Relaxed point defects in Sc6Ni3Zn2 (I4/mmm)

Each is one defect in a periodic cell, named by the atoms that it adds and removes. Nearby atoms may have rearranged, and its site needn't be the most stable one. Unless it was free, the lattice is the bulk crystal's, which may come from another functional.

One interstitial H atom (HNi15Sc30Zn10, net moment 3.2 μB), relaxed in r2SCAN with the lattice free:
56
Lattice="6.43 3.215 0 9.645 -3.215 0 -24.1126 8.0375 -18.6025" pbc="T T T"
Sc -19.291 6.43 -17.071
Sc -16.076 6.429 -17.071
Sc -12.862 6.429 -17.071
Sc -9.646 6.429 -17.068
Sc -16.076 9.644 -17.068
Ni -11.254 4.822 -15.522
Ni -8.039 4.824 -15.523
Ni -14.469 8.038 -15.527
Ni -11.253 8.035 -15.527
Ni -8.038 8.034 -15.523
Sc -16.076 6.429 -14.018
Sc -12.862 6.43 -14.014
Sc -9.648 6.429 -14.008
Sc -6.429 6.429 -14.008
Sc -3.215 6.428 -14.014
Zn -14.467 4.829 -12.236
Zn -11.254 4.822 -12.232
Zn -8.041 4.814 -12.236
Zn -4.825 4.824 -12.234
Zn -1.607 4.82 -12.234
Sc -6.431 3.214 -10.513
Sc -3.209 3.225 -10.501
Sc -9.635 6.429 -10.488
Sc -6.442 6.43 -10.488
Sc -3.223 6.418 -10.501
H 1.606 3.214 -9.308
Sc -1.609 1.607 -8.102
Sc 1.607 1.618 -8.127
Sc -4.813 4.815 -8.114
Sc -1.619 4.829 -8.114
Sc 1.606 4.811 -8.127
Zn 0.001 0.001 -6.382
Zn -6.431 3.214 -6.383
Zn -3.218 3.213 -6.382
Zn -0.009 3.216 -6.379
Zn 3.221 3.212 -6.379
Sc -4.824 1.609 -4.607
Sc -1.609 1.607 -4.597
Sc 1.606 1.605 -4.607
Sc 4.823 1.607 -4.602
Sc 8.035 1.606 -4.602
Ni 0 0 -3.088
Ni 3.214 -0.001 -3.094
Ni 6.428 -0.001 -3.088
Ni 0.001 3.215 -3.092
Ni 3.212 3.214 -3.092
Sc 8.036 -1.608 -1.544
Sc 1.606 1.607 -1.547
Sc 4.821 1.607 -1.544
Sc 8.037 1.606 -1.544
Sc 11.252 1.607 -1.547
Ni 3.214 -0.001 -0.006
Ni 6.428 0 -0.008
Ni 9.645 0 -0.005
Ni 12.858 -0.002 -0.005
Ni 6.43 3.213 -0.008
